Relaxed structures: amorphous Co70B25W5

A learned potential made each cell by melting and quenching, and DFT then relaxed it at 0 K.

A cell of the glass, with its volume free (B25Co69W5), relaxed in r2SCAN:
99
Lattice="9.8448 0 0 0 9.8448 0 0 0 9.8448" pbc="T T T"
B 1.506 2.739 0.221
Co 0.572 9.038 0.219
Co 9.101 6.351 0.259
B 0.269 1.351 0.382
Co 1.759 6.762 0.397
B 6.15 8.533 0.427
Co 5.313 0.583 0.645
Co 8.144 2.191 0.587
B 6.831 5.49 0.841
W 4.385 7.273 0.902
Co 8.098 8.487 1.055
Co 1.943 0.818 1.512
B 6.614 7.161 1.531
B 2.149 8.447 1.546
W 5.965 3.139 1.614
Co 0.941 5.028 1.836
B 7.164 0.693 1.899
B 4.114 1.756 1.933
Co 2.661 3.126 1.874
Co 0.29 2.718 1.972
Co 8.283 4.52 1.965
Co 3.598 5.182 1.954
Co 9.381 0.286 2.089
Co 0.18 7.597 2.123
Co 3.837 9.478 2.326
Co 5.945 5.455 2.524
Co 6.129 8.933 2.53
Co 2.27 6.783 2.877
Co 8.076 2.079 3.041
Co 7.6 7.234 3.333
Co 5.543 1.329 3.396
Co 4.757 7.293 3.479
Co 1.779 9.178 3.473
Co 2.884 1.595 3.652
Co 4.397 3.647 3.66
Co 1.976 4.317 3.905
B 7.84 5.277 3.901
Co 0.004 6.016 3.94
Co 0.384 1.259 4.033
Co 6.826 3.639 3.983
Co 9.419 3.73 4.039
B 3.62 5.739 4.243
W 7.697 0.101 4.336
Co 9.602 8.349 4.271
B 3.061 7.635 4.4
Co 4.16 9.424 4.711
Co 5.777 5.654 4.888
B 1.88 0.632 5.334
B 5.552 3.655 5.504
Co 1.948 6.079 5.489
Co 6.153 8.151 5.492
Co 4.259 2.014 5.553
Co 1.837 2.697 5.603
Co 7.954 6.425 5.559
Co 6.639 1.967 5.721
Co 2.017 8.516 5.738
Co 3.796 4.512 5.911
B 5.518 0.276 6.041
W 9.078 2.223 6.011
B 8.238 8.381 5.994
Co 0.101 4.691 6.103
Co 4.092 7.09 6.068
Co 9.751 9.75 6.108
Co 7.44 4.24 6.358
Co 0.098 7.246 6.468
B 2.085 4.364 6.905
Co 7.352 0.027 6.957
Co 3.242 0.373 6.958
B 1.259 1.237 7.033
Co 5.789 5.993 7.328
B 7.145 7.598 7.262
B 1.914 7.139 7.38
B 3.16 8.296 7.533
Co 3.231 2.713 7.601
Co 5.475 3.621 7.578
B 8.961 3.978 7.775
Co 8.47 5.964 7.809
Co 5.434 1.289 7.879
Co 0.892 3.069 7.928
Co 1.25 9.046 7.863
Co 7.623 2.336 7.974
B 3.814 4.712 7.964
W 5.256 8.636 8.135
Co 1.038 5.516 8.182
Co 9.401 0.874 8.387
Co 8.665 8.387 8.409
Co 3.51 6.552 8.502
B 0.496 7.347 8.66
B 3.883 0.734 8.913
Co 1.937 1.173 8.971
Co 7.384 4.354 9.199
B 6.136 2.585 9.346
Co 6.811 6.897 9.311
Co 7.3 0.288 9.378
Co 2.542 4.445 9.638
Co 3.002 8.951 9.62
Co 5.041 4.944 9.711
Co 4.088 2.549 9.79
Co 9.702 4.034 9.821

A cell of the glass, with its volume free (B25Co71W5), relaxed in r2SCAN:
101
Lattice="9.942 0 0 0 9.942 0 0 0 9.942" pbc="T T T"
Co 3.854 3.425 0.123
Co 5.203 7.267 0.196
Co 7.135 1.62 0.253
Co 0.858 9.641 0.59
Co 7.844 6.513 0.651
Co 5.602 5.091 0.846
Co 3.165 5.944 1.014
W 5.42 9.926 0.99
B 5.661 2.881 1.144
Co 7.583 3.877 1.234
Co 8.143 9.17 1.155
W 9.164 1.538 1.541
B 9.787 8.058 1.531
B 2.962 9.86 1.483
Co 0.355 6.17 1.625
Co 0.005 3.754 1.661
Co 1.763 1.666 1.888
Co 1.882 7.993 1.913
B 4.178 4.254 2.002
Co 4.085 8.216 2.132
Co 4.192 1.882 2.213
Co 2.215 3.984 2.191
B 6.876 5.793 2.242
Co 6.395 7.968 2.326
B 8.613 5.229 2.393
Co 6.769 1.655 2.599
B 1.966 6.054 2.844
Co 4.986 6.135 2.972
Co 8.503 7.262 3.015
Co 0.201 9.535 2.992
Co 5.7 3.764 3.121
Co 2.637 0.016 3.502
Co 8.236 3.386 3.498
Co 7.811 9.579 3.501
Co 5.371 9.895 3.583
B 8.731 1.437 3.822
Co 0.722 2.207 3.906
Co 0.682 7.257 3.933
B 4.996 7.946 3.926
W 0.302 4.823 4.031
Co 3.265 4.98 4.012
Co 2.939 7.528 4.058
B 5.363 2.049 4.198
Co 3.122 2.69 4.196
Co 7.164 5.538 4.153
B 4.009 0.959 4.639
B 5.307 4.977 4.711
B 9.125 8.437 4.726
Co 6.697 8.04 5.124
Co 7.058 1.088 5.153
Co 9.662 0.349 5.26
Co 6.532 3.454 5.395
B 8.358 4.568 5.417
Co 4.535 6.638 5.437
Co 8.809 6.631 5.525
Co 1.441 8.691 5.578
Co 4.151 9.084 5.568
Co 8.966 2.655 5.683
Co 2.209 1.018 5.815
Co 2.044 6.023 5.765
Co 1.714 3.487 5.91
Co 4.765 1.849 6.274
Co 4.093 4.274 6.262
Co 6.477 5.724 6.498
B 8.487 0.797 6.698
Co 0.061 4.956 6.703
Co 8.414 8.618 6.82
Co 6.171 9.711 6.974
B 3.704 6.08 7.126
B 5.903 3.707 7.214
Co 0.389 1.701 7.31
Co 0.524 7.193 7.342
Co 2.774 7.805 7.332
Co 7.964 4.108 7.418
Co 3.596 0.043 7.617
Co 7.125 1.942 7.554
Co 5.172 7.582 7.583
Co 2.704 2.447 7.825
B 0.831 3.541 7.972
Co 8.22 6.419 7.989
B 4.437 3.339 8.095
Co 1.311 9.553 8.13
Co 2.295 5.026 8.179
Co 4.839 5.261 8.469
W 8.792 0.322 8.845
Co 4.952 1.502 8.792
B 5.158 9.208 8.836
B 6.55 0.302 8.916
B 3.505 6.661 8.937
B 6.49 6.216 8.952
Co 7.077 8.297 9.004
Co 6.258 3.497 9.172
Co 9.059 2.92 9.255
W 0.028 5.231 9.348
B 0.705 1.427 9.415
B 7.757 4.814 9.353
Co 9.429 7.938 9.354
Co 1.624 7.169 9.54
Co 3.344 8.704 9.72
Co 2.844 1.099 9.797
Co 1.528 3.177 9.896

A cell of the glass, with its volume free (B25Co69W5), relaxed in r2SCAN:
99
Lattice="9.8485 0 0 0 9.8485 0 0 0 9.8485" pbc="T T T"
B 3.583 4.288 0.052
Co 7.905 7.461 0.139
Co 3.064 6.259 0.171
Co 2.288 8.737 0.18
B 4.246 8.201 0.373
Co 8.743 1.439 0.632
B 7.496 9.534 0.656
Co 5.66 6.759 0.863
W 9.778 8.949 0.977
B 0.521 5.12 1.126
Co 1.477 1.185 1.333
Co 6.244 1.52 1.396
Co 3.375 2.818 1.55
Co 5.707 9.06 1.487
Co 3.649 0.448 1.673
Co 7.255 3.804 1.716
Co 4.744 4.893 1.674
Co 1.256 6.945 1.689
Co 0.252 3.25 1.799
Co 8.674 5.728 1.774
Co 2.346 4.88 1.994
B 5.362 3.089 2.21
Co 3.669 7.293 2.253
Co 7.635 7.858 2.275
B 8.551 2.124 2.475
Co 1.936 8.948 2.69
Co 7.876 0.214 2.761
Co 6.622 5.903 2.936
B 5.68 7.685 2.892
B 5.849 0.47 3.075
Co 0.268 0.789 3.332
Co 0.497 5.106 3.433
Co 4.417 1.858 3.524
Co 1.927 2.812 3.504
Co 9.697 7.784 3.492
Co 6.949 2.296 3.601
B 2.498 0.82 3.674
B 7.897 4.349 3.742
Co 4.352 9.143 3.704
B 8.476 6.211 3.848
Co 3.45 4.816 3.88
Co 5.649 4.153 4.007
Co 2.178 6.791 4.136
Co 9.345 2.896 4.162
Co 4.854 6.639 4.419
B 8.809 9.305 4.409
Co 7.261 7.824 4.596
Co 6.172 0.625 5.082
B 5.382 2.522 5.209
B 9.028 4.54 5.192
W 1.344 9.107 5.153
Co 7.3 5.546 5.427
B 5.508 8.535 5.36
Co 3.661 0.774 5.517
Co 3.405 3.183 5.46
Co 0.099 6.347 5.5
Co 1.337 1.719 5.606
Co 1.317 4.244 5.621
Co 8.778 0.952 5.715
Co 3.562 8.206 5.785
Co 7.369 2.975 5.853
Co 3.378 5.73 6.119
B 9.499 2.92 6.199
Co 8.993 8.394 6.177
B 1.894 7.154 6.331
Co 5.301 4.395 6.354
B 6.976 8.528 6.55
Co 5.573 6.95 6.699
B 0.353 0.163 6.983
B 7.101 1.042 6.96
B 2.688 2.173 7.078
Co 5.274 9.48 7.117
Co 8.903 4.761 7.249
W 4.946 2.024 7.353
B 6.751 5.306 7.411
B 9.629 6.76 7.402
Co 2.673 0.133 7.537
Co 0.993 3.051 7.745
Co 1.492 5.678 7.689
Co 7.735 6.953 7.719
Co 3.283 4.057 7.837
Co 8.688 2.047 7.934
Co 1.026 8.24 7.876
Co 6.845 3.469 8.086
W 3.541 7.592 8.101
W 8.423 9.369 8.335
Co 4.994 5.451 8.651
Co 0.782 0.605 8.935
Co 5.983 8.256 8.933
Co 6.631 1.033 8.976
Co 2.804 2.043 9.184
Co 4.389 0.257 9.334
Co 0.034 6.395 9.437
Co 9.03 3.924 9.599
Co 7.143 5.307 9.583
B 0.606 2.418 9.694
Co 1.625 4.212 9.664
B 7.311 2.764 9.822
Co 5.196 3.085 9.788

A cell of the glass, with its volume free (B25Co71W5), relaxed in r2SCAN:
101
Lattice="9.9308 0 0 0 9.9308 0 0 0 9.9308" pbc="T T T"
B 1.629 5.834 0.016
Co 8.422 4.576 0.121
B 8.008 6.6 0.077
Co 2.548 3.998 0.272
B 3.393 5.889 0.339
Co 6.415 8.363 0.509
B 3.569 0.651 0.645
Co 6.357 3.353 0.628
Co 9.918 6.571 0.691
Co 5.806 0.94 0.804
Co 1.807 1.803 0.819
Co 6.275 5.861 0.784
B 9.93 8.709 1
Co 8.101 0.088 1.091
Co 8.901 2.349 1.075
Co 2.078 9.014 1.061
Co 0.46 4.224 1.349
Co 4.461 9.003 1.507
Co 4.13 2.435 1.577
B 3.969 6.961 1.592
Co 4.396 4.738 1.77
Co 8.154 7.62 1.892
Co 2.077 5.962 1.977
Co 0.337 0.501 2.241
Co 7.787 4.23 2.434
Co 7.253 1.922 2.582
B 5.73 3.266 2.607
Co 2.895 0.637 2.742
Co 2.28 3.259 2.672
Co 0.654 7.975 2.723
Co 5.649 7.278 2.793
Co 6.737 9.442 2.827
Co 9.781 2.901 3.242
W 9.676 5.765 3.186
Co 3.031 8.082 3.193
B 7.522 6.462 3.407
Co 5.076 1.221 3.461
B 4.836 9.04 3.539
Co 6.016 5.073 3.609
B 1.327 1.641 3.685
Co 3.662 5.846 3.663
Co 8.778 0.582 4.002
Co 4.305 3.524 4.085
B 1.703 6.704 4.086
Co 1.608 4.618 4.338
Co 8.762 8.14 4.284
B 6.942 1.175 4.396
Co 1.25 9.633 4.358
B 7.916 5.095 4.614
Co 7.894 2.953 4.772
Co 2.928 1.942 4.904
B 9.589 4.171 4.94
Co 4.59 7.452 5.097
Co 6.288 9.395 5.138
Co 3.728 9.66 5.069
Co 6.849 6.865 5.242
B 2.471 8.084 5.195
B 4.602 5.208 5.258
W 0.317 2.059 5.732
Co 5.629 2.07 5.677
Co 9.42 6.158 5.69
B 9.59 9.705 5.678
Co 6.4 4.491 5.912
Co 2.617 6.189 5.907
Co 7.877 1.04 6.319
Co 0.765 8.011 6.305
Co 1.88 0.221 6.604
Co 1.391 4.194 6.592
Co 4.075 3.719 6.697
B 2.494 2.397 6.768
Co 8.792 4.155 6.806
W 8.127 8.312 6.795
B 7.242 2.936 6.85
B 7.552 5.923 6.865
B 6.061 0.491 7.041
Co 4.078 0.996 7.064
B 0.97 6.106 7.248
Co 3.205 8.161 7.241
Co 5.522 8.513 7.15
W 4.971 6.086 7.251
Co 9.74 0.08 7.666
Co 1.252 2.128 8.227
B 2.633 3.655 8.159
Co 9.036 6.294 8.173
Co 6.031 2.172 8.285
Co 6.91 4.539 8.334
Co 2.731 5.719 8.28
Co 8.678 2.354 8.418
Co 6.752 7.086 8.526
Co 7.25 0.066 8.649
Co 0.58 4.548 8.757
W 1.155 7.896 8.788
Co 2.433 0.11 8.865
Co 4.767 9.737 8.993
Co 3.774 2.207 9.117
Co 4.697 4.482 9.195
Co 4.335 7.422 9.393
Co 8.739 8.36 9.382
B 0.286 2.862 9.727
Co 0.138 0.537 9.807
B 7.374 1.75 9.816
